Relaxed structures: Pbam PbZrO3(001) on Fm-3m MgSe(100)

2 cells of PbZrO3(001) on 9 of MgSe(100), with [010] along [011]; the film is strained by −1.7% and −2.0% in the plane and +1.7% along its normal. The learned potential PET-MAD placed the film on the substrate, for up to three pairs of terminations. DFT then relaxed up to 6 Å on each side of the interface, with the rest of the substrate held and the rest of the film rigid, and the same atoms of each slab alone.

The interface (63 Mg, 144 O, 48 Pb, 63 Se and 48 Zr atoms), relaxed in r2SCAN+rVV10:
366
Lattice="11.5633 0 0 0 11.5633 0 0 0 56" pbc="T T F"
Se 1.933 1.92 6.96
Se 5.788 1.92 6.96
Se 9.642 1.92 6.96
Se 1.933 5.774 6.96
Se 5.788 5.774 6.96
Se 9.642 5.774 6.96
Se 1.933 9.629 6.96
Se 5.788 9.629 6.96
Se 9.642 9.629 6.96
Mg 0.005 3.851 7.173
Mg 3.86 3.851 7.173
Mg 7.714 3.851 7.173
Mg 0.005 7.705 7.173
Mg 3.86 7.705 7.173
Mg 7.714 7.705 7.173
Mg 0.005 11.559 7.173
Mg 3.86 11.559 7.173
Mg 7.714 11.559 7.173
Mg 1.928 1.928 9.697
Mg 5.783 1.928 9.697
Mg 9.637 1.928 9.697
Mg 1.928 5.783 9.697
Mg 5.783 5.783 9.697
Mg 9.637 5.783 9.697
Mg 1.928 9.637 9.697
Mg 5.783 9.637 9.697
Mg 9.637 9.637 9.697
Se 3.853 3.852 9.804
Se 7.707 3.852 9.804
Se 11.562 3.852 9.804
Se 3.853 7.706 9.804
Se 7.707 7.706 9.804
Se 11.562 7.706 9.804
Se 3.853 11.561 9.804
Se 7.707 11.561 9.804
Se 11.562 11.561 9.804
Mg 0 0 12.491
Mg 3.854 0 12.491
Mg 7.709 0 12.491
Se 1.927 1.927 12.491
Se 5.782 1.927 12.491
Se 9.636 1.927 12.491
Mg 0 3.854 12.491
Mg 3.854 3.854 12.491
Mg 7.709 3.854 12.491
Se 1.927 5.782 12.491
Se 5.782 5.782 12.491
Se 9.636 5.782 12.491
Mg 0 7.709 12.491
Mg 3.854 7.709 12.491
Mg 7.709 7.709 12.491
Se 1.927 9.636 12.491
Se 5.782 9.636 12.491
Se 9.636 9.636 12.491
Se 0 0 15.217
Se 3.854 0 15.217
Se 7.709 0 15.217
Mg 1.927 1.927 15.217
Mg 5.782 1.927 15.217
Mg 9.636 1.927 15.217
Se 0 3.854 15.217
Se 3.854 3.854 15.217
Se 7.709 3.854 15.217
Mg 1.927 5.782 15.217
Mg 5.782 5.782 15.217
Mg 9.636 5.782 15.217
Se 0 7.709 15.217
Se 3.854 7.709 15.217
Se 7.709 7.709 15.217
Mg 1.927 9.636 15.217
Mg 5.782 9.636 15.217
Mg 9.636 9.636 15.217
Mg 0 0 17.942
Mg 3.854 0 17.942
Mg 7.709 0 17.942
Se 1.927 1.927 17.942
Se 5.782 1.927 17.942
Se 9.636 1.927 17.942
Mg 0 3.854 17.942
Mg 3.854 3.854 17.942
Mg 7.709 3.854 17.942
Se 1.927 5.782 17.942
Se 5.782 5.782 17.942
Se 9.636 5.782 17.942
Mg 0 7.709 17.942
Mg 3.854 7.709 17.942
Mg 7.709 7.709 17.942
Se 1.927 9.636 17.942
Se 5.782 9.636 17.942
Se 9.636 9.636 17.942
Mg 5.749 5.815 20.509
Se 3.851 7.707 20.536
Mg 1.96 9.606 20.509
Mg 1.939 5.779 20.622
Mg 5.764 9.632 20.623
Se 3.811 0.047 20.662
Mg 5.775 1.878 20.74
Mg 9.64 1.93 20.658
Mg 1.932 1.981 20.75
Se 3.9 3.81 20.662
Mg 9.683 5.788 20.739
Se 7.756 7.676 20.672
Se 11.52 7.744 20.672
Mg 9.595 9.63 20.74
Se 7.754 0.04 20.763
Se 11.539 0.02 20.844
Se 7.736 3.836 20.84
Se 11.52 3.818 20.756
Se 5.678 5.901 23.079
Se 2.039 9.521 23.081
Se 1.984 5.805 23.165
Se 5.717 9.603 23.163
Mg 3.85 7.698 23.444
Mg 3.921 4.01 23.465
Mg 7.464 4.14 23.518
Mg 0.178 7.725 23.459
Mg 7.541 7.694 23.455
Mg 0.258 11.283 23.529
Mg 3.793 11.419 23.458
Se 5.723 1.862 23.572
Se 1.986 1.998 23.581
Se 9.706 5.856 23.627
Se 9.577 9.568 23.618
Mg 0.116 3.995 23.73
Mg 7.599 11.425 23.676
Se 9.64 1.939 24.055
O 6.977 4.647 25.532
O 6.961 7.638 25.541
O 0.76 7.785 25.535
O 3.977 4.611 25.559
O 3.845 7.696 25.552
O 0.754 10.793 25.552
O 3.746 10.812 25.576
O 0.673 4.557 25.731
O 7.053 10.877 25.669
Zr 2.299 9.271 25.844
Zr 5.45 6.169 25.852
Zr 5.387 0.487 26.125
Zr 2.376 3.39 26.152
Zr 11.054 6.288 26.203
Zr 8.203 9.179 26.184
Zr 11.032 0.599 26.388
Zr 8.249 3.292 26.386
O 3.861 1.916 26.58
O 1.026 1.915 26.69
O 6.743 1.937 26.663
O 9.633 7.732 26.67
O 9.649 4.824 26.807
O 9.641 10.633 26.772
O 9.661 1.966 27.168
Pb 2.579 6.464 27.83
Pb 2.502 0.503 27.948
O 5.361 6.131 27.892
O 2.264 9.148 27.885
Pb 5.241 3.318 28.084
O 2.422 3.924 28.117
O 7.633 9.254 28.139
O 5.378 11.544 28.106
Pb 8.15 0.374 28.229
Pb 11.149 3.545 28.188
Pb 8.246 6.178 28.203
O 0.107 6.278 28.152
Pb 10.991 9.278 28.169
O 11.552 0.141 28.286
O 7.693 3.761 28.275
Pb 5.232 9.114 28.259
O 3.689 1.759 29.749
O 9.679 4.81 29.832
O 3.561 7.423 29.793
O 9.673 10.492 29.856
O 9.507 7.629 29.978
O 9.534 1.867 30.083
Zr 5.236 0.452 30.214
Zr 11.082 0.514 30.244
Zr 2.428 3.421 30.195
Zr 8.174 3.388 30.236
Zr 5.235 6.225 30.196
Zr 11.1 6.294 30.225
Zr 2.372 9.146 30.194
Zr 8.159 9.156 30.241
O 4.072 10.283 30.157
O 6.502 2.137 30.308
O 4.085 4.593 30.301
O 6.388 8.014 30.292
O 0.996 1.893 30.465
O 6.906 5.115 30.534
O 6.895 10.837 30.534
O 0.94 4.767 30.569
O 0.926 7.713 30.601
O 0.963 10.523 30.582
O 10.705 0.213 32.287
Pb 8.135 0.31 32.287
Pb 2.381 0.722 32.291
O 4.927 0.788 32.288
O 2.74 3.122 32.289
Pb 5.305 3.188 32.288
Pb 11.113 3.596 32.289
O 8.54 3.693 32.287
O 10.705 5.994 32.287
Pb 8.135 6.091 32.287
Pb 2.381 6.504 32.291
O 4.927 6.569 32.288
O 2.74 8.904 32.289
Pb 5.305 8.97 32.288
Pb 11.113 9.378 32.289
O 8.54 9.475 32.287
O 1.102 1.753 34.105
O 6.572 2.158 34.101
O 0.782 4.635 34.112
O 6.891 5.051 34.111
O 1.102 7.535 34.105
O 6.572 7.94 34.101
O 0.782 10.417 34.112
O 6.891 10.833 34.111
Zr 5.287 0.48 34.375
Zr 11.063 0.534 34.375
Zr 2.391 3.428 34.378
Zr 8.181 3.374 34.375
Zr 5.287 6.262 34.375
Zr 11.063 6.316 34.375
Zr 2.391 9.21 34.378
Zr 8.181 9.155 34.375
O 9.614 1.946 34.544
O 3.837 4.848 34.549
O 9.614 7.728 34.544
O 3.837 10.629 34.549
O 3.838 1.955 34.773
O 9.619 4.844 34.799
O 3.838 7.736 34.773
O 9.619 10.626 34.799
Pb 5.252 3.155 36.449
Pb 5.252 8.937 36.449
Pb 8.197 0.268 36.452
O 11.443 0.393 36.452
O 5.64 0.644 36.452
Pb 2.433 0.748 36.455
O 2.038 3.272 36.453
O 7.794 3.504 36.452
Pb 11.054 3.65 36.456
Pb 8.197 6.05 36.452
O 11.443 6.175 36.452
O 5.64 6.426 36.452
Pb 2.433 6.53 36.455
O 2.038 9.054 36.453
O 7.794 9.285 36.452
Pb 11.054 9.431 36.456
O 3.84 1.958 38.13
O 9.617 4.847 38.106
O 3.84 7.739 38.13
O 9.617 10.629 38.106
O 9.617 1.949 38.354
O 3.833 4.852 38.359
O 9.617 7.731 38.354
O 3.833 10.634 38.359
Zr 5.286 0.481 38.528
Zr 11.063 0.535 38.53
Zr 2.393 3.428 38.529
Zr 8.181 3.373 38.529
Zr 5.286 6.262 38.528
Zr 11.063 6.317 38.53
Zr 2.393 9.21 38.529
Zr 8.181 9.155 38.529
O 1.103 1.751 38.8
O 6.577 2.153 38.807
O 0.78 4.632 38.786
O 6.889 5.049 38.792
O 1.103 7.533 38.8
O 6.577 7.935 38.807
O 0.78 10.414 38.786
O 6.889 10.831 38.792
O 10.705 0.213 40.615
Pb 8.135 0.31 40.615
Pb 2.381 0.722 40.619
O 4.927 0.788 40.617
O 2.74 3.122 40.617
Pb 5.305 3.188 40.616
Pb 11.113 3.596 40.617
O 8.54 3.693 40.615
O 10.705 5.994 40.615
Pb 8.135 6.091 40.615
Pb 2.381 6.504 40.619
O 4.927 6.569 40.617
O 2.74 8.904 40.617
Pb 5.305 8.97 40.616
Pb 11.113 9.378 40.617
O 8.54 9.475 40.615
O 1.102 1.753 42.433
O 6.572 2.158 42.429
O 0.782 4.635 42.441
O 6.891 5.051 42.44
O 1.102 7.535 42.433
O 6.572 7.94 42.429
O 0.782 10.417 42.441
O 6.891 10.833 42.44
Zr 5.287 0.48 42.704
Zr 11.063 0.534 42.704
Zr 2.391 3.428 42.706
Zr 8.181 3.374 42.703
Zr 5.287 6.262 42.704
Zr 11.063 6.316 42.704
Zr 2.391 9.21 42.706
Zr 8.181 9.155 42.703
O 9.614 1.946 42.872
O 3.837 4.848 42.878
O 9.614 7.728 42.872
O 3.837 10.629 42.878
O 3.838 1.955 43.101
O 9.619 4.844 43.127
O 3.838 7.736 43.101
O 9.619 10.626 43.127
Pb 8.223 0.303 44.76
O 11.45 0.415 44.778
O 5.667 0.607 44.776
Pb 2.438 0.726 44.764
Pb 5.243 3.181 44.754
O 2.013 3.307 44.778
O 7.791 3.474 44.778
Pb 11.025 3.62 44.766
Pb 8.223 6.085 44.76
O 11.45 6.197 44.778
O 5.667 6.388 44.776
Pb 2.438 6.508 44.764
Pb 5.243 8.963 44.754
O 2.013 9.089 44.778
O 7.791 9.256 44.778
Pb 11.025 9.402 44.766
O 3.843 1.96 46.281
O 9.616 4.847 46.282
O 3.843 7.741 46.281
O 9.616 10.629 46.282
O 9.62 1.952 46.764
O 3.828 4.856 46.765
O 9.62 7.733 46.764
O 3.828 10.637 46.765
Zr 5.287 0.514 46.858
Zr 11.069 0.505 46.858
Zr 2.392 3.396 46.86
Zr 8.171 3.404 46.857
Zr 5.287 6.295 46.858
Zr 11.069 6.287 46.858
Zr 2.392 9.177 46.86
Zr 8.171 9.186 46.857
O 1.243 1.566 47.179
O 6.441 2.334 47.189
O 0.653 4.456 47.177
O 7.017 5.224 47.181
O 1.243 7.348 47.179
O 6.441 8.116 47.189
O 0.653 10.238 47.177
O 7.017 11.006 47.181
O 10.537 0.138 48.852
O 4.749 0.876 48.854
O 2.931 3.027 48.853
O 8.714 3.774 48.851
O 10.537 5.92 48.852
O 4.749 6.658 48.854
O 2.931 8.809 48.853
O 8.714 9.555 48.851
Pb 8.262 0.18 49.044
Pb 2.476 0.838 49.05
Pb 8.262 5.961 49.044
Pb 2.476 6.619 49.05
Pb 5.203 3.062 49.057
Pb 10.984 3.731 49.05
Pb 5.203 8.844 49.057
Pb 10.984 9.513 49.05

The strained slab of Pbam PbZrO3(001) alone (144 O, 48 Pb and 48 Zr atoms), relaxed in r2SCAN+rVV10:
240
Lattice="11.5633 0 0 0 11.5633 0 0 0 38.4" pbc="T T F"
O 6.712 7.747 7.435
O 0.947 1.985 7.456
O 3.834 10.639 7.495
O 9.624 4.86 7.678
O 6.633 4.746 7.822
O 1.077 4.987 7.801
O 0.776 10.531 7.817
O 6.864 10.747 7.842
O 9.493 1.828 7.929
Zr 5.221 0.418 8.026
Zr 11.171 0.637 8.043
O 6.674 1.975 8.035
Zr 2.267 3.352 8.044
Zr 8.228 3.46 8.034
Zr 11.034 6.24 8.029
Zr 5.42 6.346 8.038
O 1.009 7.748 8.013
O 9.728 7.861 8.007
Zr 8.055 9.086 8.044
Zr 2.41 9.329 8.025
O 3.894 2.05 8.097
O 3.84 4.886 8.163
O 3.836 7.746 8.182
O 9.607 10.63 8.255
Pb 8.171 0.477 9.476
Pb 5.286 3.368 9.481
Pb 2.394 6.334 9.47
Pb 11.039 9.238 9.493
O 5.256 0.279 9.993
O 11.368 0.699 10
O 2.034 3.295 10.007
O 8.16 3.517 10.004
O 11.115 6.156 9.999
O 5.657 6.499 10.007
O 7.807 8.986 9.999
O 2.41 9.444 9.998
Pb 5.152 9.037 10.066
Pb 2.469 0.659 10.338
Pb 11.014 3.505 10.337
Pb 8.281 6.243 10.314
O 3.922 2.073 11.715
O 9.498 10.752 11.718
O 9.554 4.933 11.835
O 4.03 7.957 11.804
O 9.606 7.726 11.948
O 9.85 2.167 12.049
O 3.716 5.008 12.021
Zr 5.286 0.515 12.101
Zr 11.016 0.46 12.093
Zr 8.176 3.36 12.135
Zr 2.466 3.45 12.111
Zr 5.265 6.3 12.114
Zr 11.081 6.349 12.142
Zr 2.385 9.201 12.11
Zr 8.188 9.228 12.096
O 3.617 10.858 12.122
O 0.682 4.537 12.23
O 1.209 1.664 12.261
O 6.844 4.995 12.275
O 1.149 7.521 12.339
O 6.699 2.022 12.414
O 6.728 7.805 12.44
O 0.761 10.411 12.361
O 6.684 10.653 12.404
O 10.705 0.209 14.184
Pb 8.135 0.306 14.184
Pb 2.382 0.718 14.188
O 4.927 0.784 14.185
O 2.741 3.118 14.186
Pb 5.306 3.184 14.185
Pb 11.114 3.592 14.186
O 8.54 3.689 14.184
O 10.705 5.991 14.184
Pb 8.135 6.087 14.184
Pb 2.382 6.5 14.188
O 4.927 6.566 14.185
O 2.741 8.9 14.186
Pb 5.306 8.966 14.185
Pb 11.114 9.374 14.186
O 8.54 9.471 14.184
O 1.102 1.749 16.002
O 6.573 2.155 15.998
O 0.783 4.632 16.01
O 6.892 5.048 16.009
O 1.102 7.531 16.002
O 6.573 7.936 15.998
O 0.783 10.413 16.01
O 6.892 10.829 16.009
Zr 5.287 0.476 16.273
Zr 11.063 0.531 16.273
Zr 2.392 3.424 16.275
Zr 8.182 3.37 16.272
Zr 5.287 6.258 16.273
Zr 11.063 6.312 16.273
Zr 2.392 9.206 16.275
Zr 8.182 9.152 16.272
O 9.614 1.942 16.441
O 3.838 4.844 16.447
O 9.614 7.724 16.441
O 3.838 10.625 16.447
O 3.839 1.951 16.67
O 9.619 4.84 16.696
O 3.839 7.732 16.67
O 9.619 10.622 16.696
Pb 8.198 0.265 18.349
O 11.444 0.389 18.349
O 5.64 0.64 18.349
Pb 5.253 3.152 18.346
O 2.038 3.269 18.35
O 7.794 3.5 18.349
Pb 8.198 6.046 18.349
O 11.444 6.171 18.349
O 5.64 6.422 18.349
Pb 5.253 8.933 18.346
O 2.038 9.05 18.35
O 7.794 9.282 18.349
Pb 2.433 0.745 18.352
Pb 11.055 3.646 18.354
Pb 2.433 6.526 18.352
Pb 11.055 9.428 18.354
O 3.841 1.954 20.027
O 9.617 4.843 20.003
O 3.841 7.736 20.027
O 9.617 10.625 20.003
O 9.618 1.946 20.252
O 3.834 4.848 20.256
O 9.618 7.727 20.252
O 3.834 10.63 20.256
Zr 5.287 0.477 20.425
Zr 11.063 0.531 20.427
Zr 2.394 3.424 20.426
Zr 8.181 3.37 20.426
Zr 5.287 6.259 20.425
Zr 11.063 6.313 20.427
Zr 2.394 9.206 20.426
Zr 8.181 9.151 20.426
O 1.104 1.747 20.698
O 6.578 2.149 20.704
O 0.781 4.628 20.684
O 6.889 5.045 20.689
O 1.104 7.529 20.698
O 6.578 7.931 20.704
O 0.781 10.41 20.684
O 6.889 10.827 20.689
O 10.705 0.209 22.513
Pb 8.135 0.306 22.512
Pb 2.382 0.718 22.516
O 4.927 0.784 22.514
O 2.741 3.118 22.514
Pb 5.306 3.184 22.514
Pb 11.114 3.592 22.515
O 8.54 3.689 22.512
O 10.705 5.991 22.513
Pb 8.135 6.087 22.512
Pb 2.382 6.5 22.516
O 4.927 6.566 22.514
O 2.741 8.9 22.514
Pb 5.306 8.966 22.514
Pb 11.114 9.374 22.515
O 8.54 9.471 22.512
O 1.102 1.749 24.331
O 6.573 2.155 24.326
O 0.783 4.632 24.338
O 6.892 5.048 24.337
O 1.102 7.531 24.331
O 6.573 7.936 24.326
O 0.783 10.413 24.338
O 6.892 10.829 24.337
Zr 5.287 0.476 24.601
Zr 11.063 0.531 24.601
Zr 2.392 3.424 24.603
Zr 8.182 3.37 24.601
Zr 5.287 6.258 24.601
Zr 11.063 6.312 24.601
Zr 2.392 9.206 24.603
Zr 8.182 9.152 24.601
O 9.614 1.942 24.77
O 3.838 4.844 24.775
O 9.614 7.724 24.77
O 3.838 10.625 24.775
O 3.839 1.951 24.999
O 9.619 4.84 25.024
O 3.839 7.732 24.999
O 9.619 10.622 25.024
Pb 8.224 0.3 26.658
O 11.45 0.411 26.675
O 5.667 0.603 26.674
Pb 2.439 0.723 26.661
Pb 5.244 3.177 26.652
O 2.014 3.303 26.675
O 7.791 3.47 26.675
Pb 11.025 3.616 26.663
Pb 8.224 6.081 26.658
O 11.45 6.193 26.675
O 5.667 6.384 26.674
Pb 2.439 6.504 26.661
Pb 5.244 8.959 26.652
O 2.014 9.085 26.675
O 7.791 9.252 26.675
Pb 11.025 9.398 26.663
O 3.844 1.956 28.178
O 9.617 4.843 28.179
O 3.844 7.737 28.178
O 9.617 10.625 28.179
O 9.62 1.948 28.662
O 3.829 4.852 28.662
O 9.62 7.73 28.662
O 3.829 10.633 28.662
Zr 5.287 0.51 28.756
Zr 11.069 0.502 28.755
Zr 2.392 3.392 28.757
Zr 8.171 3.401 28.754
Zr 5.287 6.292 28.756
Zr 11.069 6.283 28.755
Zr 2.392 9.173 28.757
Zr 8.171 9.182 28.754
O 1.244 1.562 29.076
O 6.441 2.331 29.086
O 0.654 4.453 29.074
O 7.017 5.22 29.078
O 1.244 7.344 29.076
O 6.441 8.112 29.086
O 0.654 10.234 29.074
O 7.017 11.002 29.078
O 10.538 0.134 30.749
O 2.932 3.023 30.75
O 8.714 3.77 30.748
O 10.538 5.916 30.749
O 2.932 8.805 30.75
O 8.714 9.551 30.748
O 4.749 0.873 30.751
O 4.749 6.654 30.751
Pb 8.262 0.176 30.941
Pb 2.476 0.834 30.947
Pb 10.985 3.727 30.947
Pb 8.262 5.957 30.941
Pb 2.476 6.615 30.947
Pb 10.985 9.509 30.947
Pb 5.204 3.058 30.954
Pb 5.204 8.84 30.954
